Relaxed point defects in MgAl2Te4 (I-4)

Each is one defect in a periodic cell, named by the atoms that it adds and removes. Nearby atoms may have rearranged, and its site needn't be the most stable one. Unless it was free, the lattice is the bulk crystal's, which may come from another functional.

One Te vacancy (Al16Mg8Te31, charge +2), relaxed in r2SCAN+rVV10:
55
Lattice="-12.3882 0 0 0 -12.3882 0 -6.1941 -6.1941 11.7557" pbc="T T T"
Al -3.139 -9.324 0.03
Mg -6.161 -6.148 0.006
Al -9.236 -3.135 0.03
Al -3.129 -3.148 0.026
Mg -6.111 -0.085 0.082
Te -1.664 -7.72 1.528
Te -7.88 -7.756 1.615
Te -10.679 -4.629 1.631
Te -7.859 -1.585 1.618
Te -1.718 -1.606 1.646
Te -4.497 -10.845 1.656
Te -4.517 -4.657 1.65
Al -6.181 -9.318 2.964
Al -12.359 -3.099 2.955
Al -6.202 -3.122 2.96
Al -12.813 -8.93 3.408
Te -10.85 -13.735 4.217
Te -7.784 -10.951 4.248
Te -4.697 -13.821 4.296
Te -13.962 -11.013 4.306
Te -10.832 -7.605 4.324
Te -4.676 -7.612 4.274
Te -13.896 -4.768 4.286
Te -7.731 -4.791 4.298
Mg -9.287 -15.437 5.828
Al -12.332 -12.394 5.913
Al -6.244 -12.388 5.852
Mg -3.171 -9.286 5.921
Al -6.194 -6.194 5.888
Al -12.372 -6.126 5.924
Mg -3.101 -3.098 5.863
Mg -9.269 -9.326 5.956
Te -13.81 -13.915 7.458
Te -7.62 -13.92 7.478
Te -10.967 -10.86 7.528
Te -4.844 -10.847 7.471
Te -13.785 -7.736 7.452
Te -7.604 -7.71 7.512
Te -4.769 -4.658 7.473
Te -10.941 -4.599 7.476
Al -15.487 -12.344 8.73
Al -15.483 -6.203 8.74
Al -9.282 -12.405 8.84
Al -9.292 -6.155 8.798
Te -13.842 -17.053 10.131
Te -16.986 -14.088 10.085
Te -13.956 -10.733 10.139
Te -16.901 -7.911 10.137
Te -7.75 -16.863 10.163
Te -10.823 -14.068 10.189
Te -7.76 -10.733 10.193
Te -10.78 -7.867 10.152
Al -14.99 -15.137 11.31
Mg -6.578 -6.646 11.348
Mg -18.486 -12.352 11.745

One Te vacancy (Al16Mg8Te31, charge -2), loosely relaxed in r2SCAN+rVV10:
55
Lattice="-12.3882 0 0 0 -12.3882 0 -6.1941 -6.1941 11.7557" pbc="T T T"
Mg -12.388 -6.303 0.039
Al -9.345 -3.039 0.01
Al -3.023 -3.031 0.018
Mg -6.294 -6.247 0.058
Mg -11.705 -11.522 0.52
Te -7.985 -7.969 1.481
Te -1.526 -1.47 1.482
Te -4.538 -10.827 1.569
Te -1.708 -7.807 1.645
Te -10.729 -4.613 1.604
Te -4.528 -4.581 1.56
Te -7.831 -1.541 1.571
Al -12.477 -9.805 2.639
Al -6.249 -9.302 2.875
Al -6.18 -3.075 2.932
Al -12.414 -3.046 2.895
Te -11.03 -7.893 4.132
Te -10.911 -13.721 4.246
Te -4.714 -7.622 4.229
Te -7.724 -4.769 4.235
Te -4.675 -13.81 4.316
Te -7.748 -10.951 4.296
Te -13.875 -4.736 4.302
Te -14.129 -11.045 4.406
Mg -9.298 -15.431 5.786
Mg -9.337 -9.24 5.849
Al -12.333 -6.314 5.777
Mg -15.458 -15.474 5.911
Al -12.474 -12.356 5.895
Al -6.215 -12.362 5.905
Mg -3.176 -9.266 5.895
Al -6.19 -6.188 5.851
Te -13.813 -7.758 7.434
Te -10.846 -4.759 7.354
Te -13.83 -13.891 7.536
Te -7.647 -13.921 7.469
Te -10.959 -10.866 7.471
Te -4.828 -10.814 7.535
Te -7.589 -7.726 7.458
Te -4.727 -4.709 7.457
Al -9.31 -12.389 8.842
Al -15.397 -6.204 8.844
Al -15.536 -12.363 8.863
Al -9.164 -6.147 8.868
Te -13.799 -16.876 9.973
Te -10.744 -7.837 10.134
Te -16.975 -14.068 10.175
Te -10.859 -14.046 10.162
Te -7.755 -10.76 10.204
Te -13.995 -10.678 10.2
Te -7.677 -16.897 10.285
Te -17.032 -7.554 10.418
Al -15.691 -15.992 11.72
Mg -12.382 -6.163 11.664
Al -9.292 -15.45 11.75

One Te vacancy (Al16Mg8Te31, charge +1, atomic moments summing to 0.3 μB), relaxed in r2SCAN+rVV10:
55
Lattice="-12.3882 0 0 0 -12.3882 0 -6.1941 -6.1941 11.7557" pbc="T T T"
Al -3.114 -9.289 0.034
Mg -12.324 -6.194 0.008
Mg -6.144 -6.157 0.02
Al -3.123 -3.155 0.028
Al -9.23 -3.143 0.026
Mg -6.109 -0.078 0.084
Te -1.685 -7.707 1.503
Te -4.498 -10.828 1.638
Te -7.879 -7.752 1.622
Te -10.681 -4.634 1.614
Te -7.858 -1.585 1.616
Te -1.705 -1.605 1.629
Te -4.52 -4.644 1.663
Al -6.174 -9.314 2.966
Al -12.346 -3.096 2.952
Al -6.2 -3.11 2.974
Al -13.178 -8.59 3.828
Te -10.839 -13.754 4.236
Te -13.936 -11.071 4.247
Te -4.68 -13.82 4.303
Te -7.766 -10.955 4.259
Te -10.783 -7.629 4.263
Te -4.671 -7.631 4.299
Te -13.87 -4.776 4.278
Te -7.721 -4.787 4.308
Mg -9.288 -15.452 5.847
Al -12.371 -12.388 5.886
Al -6.227 -12.385 5.863
Mg -15.466 -9.34 5.863
Mg -9.29 -9.308 5.928
Al -12.323 -6.208 5.859
Al -6.19 -6.207 5.896
Mg -15.464 -3.114 5.858
Te -13.817 -13.922 7.471
Te -7.614 -13.922 7.482
Te -10.97 -10.866 7.503
Te -4.823 -10.827 7.453
Te -13.762 -7.75 7.462
Te -7.619 -7.708 7.519
Te -4.75 -4.669 7.469
Te -10.964 -4.617 7.453
Al -15.5 -12.345 8.728
Al -15.456 -6.221 8.727
Al -9.294 -12.402 8.826
Al -9.312 -6.142 8.792
Te -13.831 -17.068 10.122
Te -16.979 -14.089 10.093
Te -13.945 -10.748 10.144
Te -16.882 -7.92 10.125
Te -7.762 -16.866 10.151
Te -10.827 -14.067 10.173
Te -7.766 -10.74 10.184
Te -10.783 -7.871 10.161
Al -14.943 -15.11 11.278
Mg -6.607 -6.681 11.279

One Mg vacancy (Al16Mg7Te32, charge -1, atomic moments summing to 0.6 μB), relaxed in r2SCAN+rVV10:
55
Lattice="-12.3882 0 0 0 -12.3882 0 -6.1941 -6.1941 11.7557" pbc="T T T"
Al -9.316 -9.326 0.041
Al -3.078 -3.069 0.021
Te -10.836 -10.891 1.423
Te -1.527 -1.502 1.394
Te -4.521 -10.807 1.587
Te -7.866 -7.76 1.594
Te -1.682 -7.76 1.576
Te -10.693 -4.641 1.596
Te -4.506 -4.626 1.598
Te -7.855 -1.579 1.593
Al -12.362 -9.336 2.836
Al -12.409 -3.066 2.844
Al -6.195 -9.292 2.926
Al -6.177 -3.092 2.931
Te -10.877 -13.818 4.255
Te -4.634 -13.8 4.265
Te -13.912 -10.96 4.252
Te -7.73 -10.964 4.274
Te -10.895 -7.653 4.269
Te -4.68 -7.628 4.295
Te -7.701 -4.752 4.294
Te -13.897 -4.739 4.267
Al -12.392 -12.387 5.844
Mg -9.308 -15.477 5.865
Al -6.185 -12.379 5.874
Mg -15.457 -9.288 5.868
Mg -9.288 -9.27 5.871
Al -12.395 -6.193 5.874
Al -6.194 -6.195 5.902
Mg -15.486 -3.114 5.884
Te -10.948 -10.878 7.447
Te -13.816 -13.904 7.461
Te -7.603 -13.935 7.473
Te -4.757 -10.838 7.479
Te -13.84 -7.698 7.494
Te -7.623 -7.717 7.489
Te -10.929 -4.694 7.469
Te -4.765 -4.676 7.494
Al -15.477 -12.38 8.828
Al -9.284 -12.399 8.809
Al -15.525 -6.212 8.917
Al -9.262 -6.179 8.899
Te -10.808 -14.073 10.143
Te -13.949 -16.889 10.164
Te -16.992 -14.052 10.165
Te -13.952 -10.7 10.159
Te -7.776 -10.724 10.156
Te -10.839 -7.887 10.158
Te -17.092 -7.75 10.335
Te -7.698 -17.094 10.359
Al -9.248 -15.517 11.707
Mg -12.376 -12.393 11.748
Al -15.515 -9.269 11.731
Mg -18.576 -12.388 11.752
Mg -12.385 -6.191 11.751

One Al vacancy (Al15Mg8Te32, charge -3), relaxed in r2SCAN+rVV10:
55
Lattice="-12.3882 0 0 0 -12.3882 0 -6.1941 -6.1941 11.7557" pbc="T T T"
Mg -6.191 -12.379 0.001
Al -9.334 -9.297 0.003
Mg -12.388 -6.195 0.004
Al -3.066 -3.095 0.002
Mg -12.392 -12.385 0.094
Te -10.738 -10.776 1.641
Te -4.505 -10.808 1.592
Te -7.83 -7.776 1.555
Te -1.676 -7.734 1.58
Te -10.699 -4.668 1.581
Te -4.557 -4.624 1.559
Te -7.866 -1.579 1.586
Te -1.643 -1.632 1.634
Al -6.186 -9.299 2.946
Al -6.198 -3.095 2.947
Al -12.498 -9.306 3.038
Al -12.276 -3.102 3.032
Te -4.665 -13.835 4.286
Te -7.728 -10.938 4.285
Te -10.862 -7.607 4.293
Te -4.669 -7.636 4.306
Te -13.925 -4.785 4.293
Te -7.725 -4.752 4.304
Te -10.996 -13.788 4.357
Te -13.79 -10.996 4.371
Mg -9.369 -15.371 5.78
Mg -15.412 -9.405 5.787
Al -6.199 -12.389 5.87
Al -12.394 -6.198 5.882
Al -6.194 -6.192 5.874
Mg -15.381 -15.415 5.963
Mg -9.381 -9.348 5.965
Te -13.801 -13.797 7.398
Te -10.973 -10.966 7.38
Te -4.75 -4.671 7.449
Te -7.613 -13.921 7.457
Te -4.785 -10.862 7.46
Te -13.832 -7.738 7.47
Te -7.626 -7.711 7.463
Te -10.944 -4.659 7.459
Al -15.494 -12.509 8.727
Al -9.296 -12.269 8.714
Al -15.478 -6.198 8.805
Al -9.3 -6.191 8.808
Te -10.769 -14.023 10.114
Te -14.024 -10.745 10.118
Te -13.974 -16.905 10.166
Te -7.773 -16.938 10.196
Te -17.064 -14.078 10.179
Te -7.733 -10.708 10.181
Te -10.812 -7.865 10.168
Te -17.012 -7.829 10.2
Al -9.297 -15.44 11.748
Mg -12.394 -12.386 11.661
Al -15.487 -9.325 11.753

One Al vacancy (Al15Mg8Te32, charge -2, atomic moments summing to 0.6 μB), relaxed in r2SCAN+rVV10:
55
Lattice="-12.3882 0 0 0 -12.3882 0 -6.1941 -6.1941 11.7557" pbc="T T T"
Mg -6.196 -12.387 0.004
Al -9.331 -9.296 0.001
Mg -0.006 -6.187 0.003
Al -3.072 -3.096 0.01
Mg -12.39 -12.381 0.065
Te -10.745 -10.779 1.636
Te -4.501 -10.814 1.597
Te -7.843 -7.775 1.559
Te -1.673 -7.748 1.584
Te -10.72 -4.631 1.596
Te -4.548 -4.627 1.573
Te -7.881 -1.581 1.599
Te -1.647 -1.603 1.633
Al -6.194 -9.301 2.937
Al -6.197 -3.098 2.948
Al -12.467 -9.291 3.041
Al -12.321 -3.083 3.05
Te -4.665 -13.829 4.282
Te -7.733 -10.947 4.28
Te -10.849 -7.584 4.286
Te -4.678 -7.628 4.287
Te -13.933 -4.779 4.299
Te -7.722 -4.77 4.293
Te -10.939 -13.785 4.39
Te -13.749 -10.98 4.44
Mg -9.326 -15.433 5.823
Mg -3.057 -9.368 5.791
Al -6.194 -12.386 5.865
Mg -9.345 -9.312 5.933
Al -12.394 -6.197 5.885
Al -6.196 -6.199 5.879
Mg -15.429 -15.444 5.957
Te -10.979 -10.979 7.317
Te -13.797 -13.824 7.362
Te -7.598 -13.925 7.46
Te -4.786 -10.85 7.455
Te -13.831 -7.737 7.467
Te -7.622 -7.718 7.477
Te -10.96 -4.663 7.475
Te -4.766 -4.681 7.468
Al -15.476 -12.474 8.703
Al -9.297 -12.311 8.707
Al -15.48 -6.203 8.812
Al -9.305 -6.197 8.813
Te -10.786 -14.027 10.113
Te -14.003 -10.744 10.119
Te -13.972 -16.906 10.165
Te -7.78 -16.933 10.185
Te -17.03 -14.049 10.171
Te -7.759 -10.713 10.166
Te -10.823 -7.89 10.155
Te -17.015 -7.844 10.19
Al -9.3 -15.445 11.744
Mg -12.393 -12.388 11.684
Al -15.487 -9.323 11.748

One interstitial Te atom (Al16Mg8Te33, charge -2), relaxed in r2SCAN+rVV10:
57
Lattice="-12.3882 0 0 0 -12.3882 0 -6.1941 -6.1941 11.7557" pbc="T T T"
Mg -6.328 -0.023 0.017
Mg -6.24 -6.219 0.119
Al -3.235 -8.953 0.624
Te -0.971 -7.724 1.415
Te -4.535 -4.421 1.428
Te -10.604 -10.981 1.468
Te -10.682 -4.611 1.51
Te -1.673 -1.525 1.464
Te -4.631 -11.034 1.628
Te -7.936 -7.899 1.564
Te -7.943 -1.613 1.574
Te -4.125 -7.64 2.837
Al -12.423 -3.103 2.808
Al -12.031 -9.319 2.93
Al -6.182 -3.04 2.904
Al -6.175 -9.35 2.98
Te -10.895 -13.826 4.163
Te -7.891 -11.296 4.232
Te -13.784 -10.863 4.156
Te -13.89 -4.816 4.159
Te -7.721 -4.74 4.221
Te -4.658 -13.864 4.324
Te -10.61 -7.685 4.44
Mg -3.303 -9.045 5.228
Te -6.118 -8.509 5.527
Al -12.332 -12.326 5.783
Al -12.342 -6.235 5.794
Mg -15.378 -3.135 5.818
Mg -9.318 -3.061 5.807
Al -6.249 -12.463 5.893
Mg -8.877 -9.3 6.069
Al -6.477 -6.028 6.137
Te -13.99 -7.783 7.165
Te -4.53 -11.018 7.306
Te -13.646 -13.945 7.371
Te -10.872 -10.869 7.418
Te -4.73 -4.608 7.449
Te -11.155 -4.487 7.367
Te -7.65 -14.004 7.535
Te -7.996 -7.22 7.924
Al -15.338 -12.485 8.709
Al -15.493 -6.254 8.688
Al -9.336 -12.446 8.848
Al -9.66 -5.744 9.129
Te -13.96 -16.97 10.034
Te -16.914 -14.097 10.001
Te -7.811 -10.641 10.019
Te -13.918 -10.768 10.127
Te -17.027 -7.881 10.065
Te -11.051 -7.778 10.061
Te -10.805 -14.028 10.344
Te -8.031 -16.645 10.499
Mg -18.362 -12.223 11.423
Al -9.356 -9.117 11.561
Mg -6.267 -6.11 11.574
Al -15.481 -15.555 11.656
Al -15.466 -9.303 11.651

One interstitial Te atom (Al16Mg8Te33, charge -1, atomic moments summing to 0.6 μB), relaxed in r2SCAN+rVV10:
57
Lattice="-12.3882 0 0 0 -12.3882 0 -6.1941 -6.1941 11.7557" pbc="T T T"
Mg -6.252 -6.166 0.054
Al -3.235 -9.114 0.465
Te -1.131 -7.756 1.382
Te -10.63 -10.91 1.491
Te -10.678 -4.619 1.53
Te -4.544 -4.488 1.497
Te -1.669 -1.541 1.494
Te -4.622 -11.099 1.556
Te -7.866 -7.866 1.574
Te -7.943 -1.598 1.564
Al -12.398 -3.095 2.835
Al -6.178 -9.44 2.888
Al -6.198 -3.036 2.907
Al -12.123 -9.311 2.953
Te -3.947 -7.756 2.985
Te -10.867 -13.816 4.172
Te -7.855 -11.234 4.209
Te -13.799 -10.918 4.18
Te -13.886 -4.797 4.175
Te -7.762 -4.705 4.228
Te -4.667 -13.842 4.308
Te -10.676 -7.65 4.39
Mg -3.225 -9.159 5.416
Te -6.007 -8.342 5.366
Mg -9.324 -15.429 5.841
Al -12.319 -12.353 5.795
Al -12.359 -6.204 5.817
Mg -15.396 -3.114 5.812
Al -6.243 -12.443 5.883
Mg -8.934 -9.267 5.978
Al -6.485 -5.931 6.138
Te -13.953 -7.749 7.239
Te -4.601 -10.956 7.332
Te -13.682 -13.935 7.386
Te -10.864 -10.868 7.399
Te -11.124 -4.509 7.405
Te -7.634 -13.976 7.533
Te -4.736 -4.56 7.476
Te -7.933 -7.329 7.844
Al -15.371 -12.446 8.707
Al -15.51 -6.226 8.713
Al -9.326 -12.432 8.846
Al -9.625 -5.871 9.074
Te -13.975 -16.935 10.044
Te -7.819 -10.635 10.046
Te -16.923 -14.049 10.056
Te -13.935 -10.723 10.097
Te -17.039 -7.862 10.084
Te -11.02 -7.86 10.066
Te -10.814 -14.028 10.332
Te -7.991 -16.715 10.386
Mg -18.404 -12.192 11.469
Mg -6.256 -18.507 11.62
Al -9.357 -9.171 11.631
Al -15.464 -15.512 11.68
Al -15.484 -9.295 11.66
Mg -12.544 -6.261 11.692

One interstitial Mg atom (Al16Mg9Te32, charge +2), relaxed in r2SCAN+rVV10:
57
Lattice="-12.3882 0 0 0 -12.3882 0 -6.1941 -6.1941 11.7557" pbc="T T T"
Te -1.503 -7.879 1.421
Te -4.691 -4.511 1.423
Te -10.692 -10.856 1.604
Te -4.501 -10.837 1.603
Te -7.885 -7.765 1.601
Te -10.692 -4.633 1.608
Te -1.689 -1.562 1.596
Te -7.886 -1.544 1.592
Al -6.255 -9.365 2.87
Mg -3.099 -6.198 2.923
Al -12.328 -3.033 2.869
Al -12.311 -9.362 3.011
Al -6.269 -3.029 3.009
Te -10.841 -13.794 4.274
Te -4.666 -13.786 4.269
Te -13.92 -10.984 4.273
Te -7.751 -10.98 4.28
Te -10.851 -7.599 4.275
Te -7.735 -4.784 4.276
Te -4.768 -7.777 4.449
Te -13.819 -4.615 4.447
Mg -9.301 -15.481 5.879
Al -12.377 -12.395 5.878
Al -6.211 -12.384 5.879
Mg -9.281 -9.288 5.883
Mg -3.175 -15.376 5.982
Mg -15.403 -9.396 5.988
Al -12.335 -6.258 5.952
Al -6.251 -6.13 5.952
Te -13.784 -13.904 7.501
Te -7.615 -13.929 7.47
Te -10.966 -10.852 7.464
Te -4.791 -10.881 7.495
Te -13.81 -7.726 7.514
Te -7.614 -7.731 7.494
Te -10.963 -4.661 7.487
Te -4.763 -4.666 7.502
Al -15.486 -12.393 8.815
Al -9.292 -12.389 8.78
Al -9.292 -6.195 8.809
Al -15.484 -6.194 8.861
Te -7.765 -16.913 10.136
Te -16.997 -14.086 10.137
Te -10.826 -14.058 10.127
Te -13.981 -10.689 10.13
Te -7.764 -10.712 10.126
Te -10.83 -7.859 10.134
Te -13.944 -16.897 10.16
Te -17.032 -7.871 10.162
Mg -12.499 -12.463 11.642
Mg -18.476 -12.307 11.644
Mg -6.195 -18.572 11.748
Al -9.358 -15.544 11.676
Al -9.235 -9.229 11.672
Mg -12.39 -6.198 11.745
Al -15.492 -15.504 11.754
Al -15.488 -9.277 11.75

One interstitial Al atom (Al17Mg8Te32, charge +3), relaxed in r2SCAN+rVV10:
57
Lattice="-12.3882 0 0 0 -12.3882 0 -6.1941 -6.1941 11.7557" pbc="T T T"
Al -9.305 -9.299 0.008
Al -9.29 -3.092 0.007
Te -1.576 -7.802 1.468
Te -4.619 -4.594 1.469
Te -10.734 -10.823 1.609
Te -4.484 -10.837 1.602
Te -7.892 -7.745 1.612
Te -10.686 -4.654 1.62
Te -7.845 -1.573 1.594
Te -1.709 -1.564 1.596
Al -6.236 -9.347 2.825
Al -12.347 -3.052 2.825
Al -3.095 -6.197 2.928
Al -6.255 -3.043 3.047
Al -12.328 -9.349 3.054
Te -10.882 -13.841 4.268
Te -4.651 -13.779 4.256
Te -13.939 -10.993 4.262
Te -7.711 -10.932 4.274
Te -10.852 -7.588 4.276
Te -7.733 -4.797 4.277
Te -4.689 -7.706 4.404
Te -13.891 -4.688 4.407
Al -12.387 -12.403 5.87
Al -6.203 -12.377 5.869
Mg -9.27 -9.278 5.886
Mg -9.31 -3.102 5.88
Mg -3.207 -15.365 5.996
Mg -15.37 -9.406 6.006
Al -12.345 -6.308 5.978
Al -6.238 -6.085 5.972
Te -7.61 -13.931 7.447
Te -10.97 -10.853 7.439
Te -13.79 -13.914 7.496
Te -4.792 -10.865 7.487
Te -7.589 -7.72 7.49
Te -10.986 -4.67 7.482
Te -4.762 -4.648 7.539
Te -13.81 -7.746 7.557
Al -9.29 -12.389 8.746
Al -15.49 -12.39 8.815
Al -9.288 -6.192 8.812
Al -15.485 -6.194 8.885
Te -7.766 -16.883 10.141
Te -17.01 -14.085 10.142
Te -10.836 -14.055 10.089
Te -13.974 -10.691 10.138
Te -7.752 -10.715 10.088
Te -10.819 -7.884 10.137
Te -13.95 -16.897 10.183
Te -17.028 -7.87 10.186
Mg -12.509 -12.495 11.624
Mg -18.468 -12.277 11.627
Mg -6.208 -18.566 11.748
Al -9.4 -15.534 11.655
Al -9.194 -9.244 11.652
Mg -12.377 -6.205 11.741

One interstitial Al atom (Al17Mg8Te32, charge +2, atomic moments summing to 0.4 μB), relaxed in r2SCAN+rVV10:
57
Lattice="-12.3882 0 0 0 -12.3882 0 -6.1941 -6.1941 11.7557" pbc="T T T"
Te -1.61 -7.794 1.476
Te -4.561 -4.628 1.533
Te -10.752 -10.804 1.569
Te -4.528 -10.85 1.605
Te -7.921 -7.778 1.594
Te -10.664 -4.605 1.601
Te -7.817 -1.601 1.562
Te -1.666 -1.533 1.607
Al -6.374 -9.464 2.855
Al -12.212 -2.916 2.858
Al -12.357 -9.321 3.011
Al -6.224 -3.079 3.021
Al -3.052 -6.226 3.19
Te -4.672 -13.784 4.267
Te -10.733 -13.695 4.281
Te -7.851 -11.081 4.274
Te -13.925 -10.979 4.271
Te -10.863 -7.586 4.264
Te -7.744 -4.79 4.275
Te -4.882 -7.869 4.376
Te -13.71 -4.491 4.392
Mg -9.295 -15.474 5.891
Al -12.356 -12.377 5.873
Al -6.238 -12.397 5.88
Mg -9.294 -9.296 5.865
Al -12.344 -6.227 5.932
Al -6.256 -6.158 5.926
Mg -3.166 -15.377 5.957
Mg -15.432 -9.375 5.952
Te -13.777 -13.908 7.475
Te -7.611 -13.94 7.501
Te -4.798 -10.874 7.473
Te -10.971 -10.837 7.482
Te -13.823 -7.713 7.478
Te -7.611 -7.747 7.481
Te -10.958 -4.668 7.495
Te -4.761 -4.68 7.463
Al -15.48 -12.39 8.792
Al -9.293 -12.383 8.784
Al -15.49 -6.196 8.844
Al -9.288 -6.216 8.817
Te -7.792 -16.894 10.147
Te -17.021 -14.062 10.123
Te -10.851 -14.05 10.112
Te -13.95 -10.711 10.125
Te -7.744 -10.71 10.117
Te -13.962 -16.901 10.154
Te -17.021 -7.873 10.16
Te -10.801 -7.901 10.168
Al -15.515 -15.486 11.726
Al -9.41 -15.527 11.688
Mg -12.48 -12.476 11.69
Mg -18.48 -12.285 11.672
Al -15.46 -9.291 11.723
Al -9.185 -9.261 11.717
Mg -12.376 -6.204 11.718
Mg -6.21 -6.179 11.72

Te in place of one Mg atom (Al16Mg7Te33, charge +2), relaxed in r2SCAN+rVV10:
56
Lattice="-12.3882 0 0 0 -12.3882 0 -6.1941 -6.1941 11.7557" pbc="T T T"
Te -12.363 -0.017 0.022
Al -3.136 -9.246 0.068
Al -9.252 -3.145 0.062
Te -4.514 -10.839 1.607
Te -7.862 -7.755 1.606
Te -1.654 -7.748 1.604
Te -10.751 -4.621 1.614
Te -4.518 -4.641 1.609
Te -7.871 -1.552 1.603
Te -10.565 -10.699 1.718
Te -1.87 -1.643 1.728
Al -6.176 -9.284 2.943
Al -6.196 -3.097 2.94
Al -12.43 -9.252 3.015
Al -12.397 -3.127 3.01
Te -10.883 -13.787 4.258
Te -4.648 -13.812 4.272
Te -13.929 -10.983 4.275
Te -7.707 -10.951 4.287
Te -10.845 -7.617 4.299
Te -4.653 -7.601 4.261
Te -13.947 -4.797 4.304
Te -7.731 -4.77 4.255
Al -6.195 -6.187 5.842
Mg -9.293 -3.082 5.83
Mg -15.481 -15.476 5.899
Al -12.394 -12.384 5.893
Al -6.182 -12.385 5.88
Mg -9.286 -9.305 5.901
Mg -3.097 -9.282 5.854
Al -12.383 -6.192 5.891
Te -13.798 -13.922 7.492
Te -7.629 -13.924 7.464
Te -10.975 -10.857 7.487
Te -4.752 -10.851 7.476
Te -13.798 -7.745 7.479
Te -7.584 -7.729 7.464
Te -4.796 -4.657 7.463
Te -10.948 -4.643 7.467
Al -15.457 -6.152 8.729
Al -9.306 -6.239 8.742
Al -15.472 -12.389 8.813
Al -9.291 -12.381 8.805
Te -16.955 -8.001 10.009
Te -13.965 -16.921 10.142
Te -7.788 -16.799 10.062
Te -17.028 -14.052 10.137
Te -10.803 -14.084 10.14
Te -7.757 -10.702 10.139
Te -10.826 -7.844 10.142
Te -13.953 -10.704 10.16
Al -15.432 -15.409 11.688
Mg -6.195 -12.379 11.739
Al -9.357 -9.348 11.697
Mg -12.393 -18.576 11.751
Mg -12.374 -12.4 11.752

Te in place of one Al atom (Al15Mg8Te33, charge +3), relaxed in r2SCAN+rVV10:
56
Lattice="-12.3882 0 0 0 -12.3882 0 -6.1941 -6.1941 11.7557" pbc="T T T"
Al -3.066 -9.297 0.008
Al -9.417 -9.165 0.066
Mg -6.166 -6.159 0.085
Mg -0.074 -6.112 0.128
Te -7.85 -1.527 1.524
Te -1.67 -1.502 1.544
Te -10.677 -10.864 1.587
Te -4.512 -10.84 1.588
Te -7.866 -7.756 1.614
Te -10.668 -4.577 1.614
Te -4.48 -4.582 1.62
Te -1.712 -7.775 1.667
Al -12.408 -3.059 2.845
Al -12.311 -9.257 2.861
Al -6.213 -9.313 2.947
Al -6.155 -3.045 2.938
Te -10.687 -13.76 4.094
Te -13.997 -10.942 4.106
Te -4.676 -7.623 4.245
Te -7.739 -4.739 4.19
Te -4.629 -13.788 4.315
Te -7.702 -10.992 4.31
Te -10.843 -7.623 4.267
Te -13.88 -4.683 4.271
Mg -9.24 -9.261 5.846
Al -12.372 -6.166 5.822
Al -6.245 -6.198 5.79
Te -12.426 -12.461 5.923
Al -6.172 -12.401 5.911
Mg -3.128 -9.255 5.895
Mg -3.157 -3.161 5.909
Mg -9.236 -3.132 5.886
Te -13.815 -7.67 7.436
Te -7.577 -7.734 7.44
Te -10.947 -4.674 7.448
Te -4.913 -4.64 7.425
Te -7.671 -13.875 7.486
Te -4.597 -11.011 7.479
Te -10.99 -10.668 7.663
Te -13.857 -14.517 8.05
Al -15.596 -6.175 8.638
Al -9.256 -6.209 8.748
Al -9.248 -12.362 8.923
Al -15.537 -12.573 9.021
Te -14.132 -16.726 10.018
Te -10.791 -7.955 10.045
Te -7.793 -16.908 10.128
Te -16.982 -7.832 10.111
Te -10.789 -14.013 10.237
Te -13.977 -10.803 10.17
Te -7.693 -10.653 10.152
Te -17.243 -14.077 10.273
Mg -12.295 -6.198 11.65
Al -15.476 -9.284 11.697
Al -9.258 -9.293 11.75
Mg -6.181 -6.166 11.677

Mg in place of one Te atom (Al16Mg9Te31, charge +2), relaxed in r2SCAN+rVV10:
56
Lattice="-12.3882 0 0 0 -12.3882 0 -6.1941 -6.1941 11.7557" pbc="T T T"
Al -3.089 -9.264 0.031
Mg -6.27 -6.196 0.002
Al -9.506 -9.393 0.259
Te -7.84 -1.518 1.46
Te -4.511 -10.812 1.614
Te -1.491 -7.892 1.608
Te -7.93 -7.781 1.639
Te -10.708 -4.6 1.585
Te -4.604 -4.561 1.562
Te -1.734 -1.541 1.609
Mg -9.638 -11.809 2.475
Al -12.078 -9.396 2.806
Al -6.162 -9.227 2.898
Al -12.418 -3.098 2.865
Al -6.209 -3.046 2.981
Te -13.762 -10.942 4.184
Te -10.79 -7.591 4.248
Te -4.631 -7.593 4.242
Te -13.933 -4.751 4.212
Te -10.883 -13.781 4.26
Te -4.686 -13.749 4.27
Te -7.74 -4.735 4.255
Te -7.716 -10.827 4.367
Mg -3.087 -15.46 5.834
Mg -15.434 -9.307 5.8
Al -12.423 -6.205 5.809
Al -6.171 -6.162 5.831
Mg -9.27 -15.489 5.898
Al -6.211 -12.429 5.921
Al -12.418 -12.348 5.919
Mg -9.347 -9.183 5.994
Te -4.724 -10.885 7.445
Te -13.83 -7.703 7.448
Te -11.03 -4.655 7.432
Te -4.774 -4.617 7.428
Te -13.802 -13.945 7.482
Te -7.652 -13.907 7.508
Te -10.98 -10.851 7.504
Te -7.572 -7.665 7.48
Al -15.495 -6.143 8.764
Al -9.297 -6.149 8.761
Al -15.515 -12.468 8.854
Al -9.314 -12.367 8.862
Te -7.791 -16.824 10.106
Te -13.997 -10.727 10.123
Te -17.017 -7.811 10.147
Te -10.82 -7.833 10.09
Te -10.83 -14.041 10.213
Te -7.773 -10.674 10.155
Te -14.119 -16.87 10.294
Te -17.068 -14.127 10.253
Mg -6.444 -6.324 11.544
Mg -12.307 -18.484 11.642
Mg -6.218 -12.353 11.741
Al -15.53 -9.308 11.692
Al -9.337 -9.264 11.719
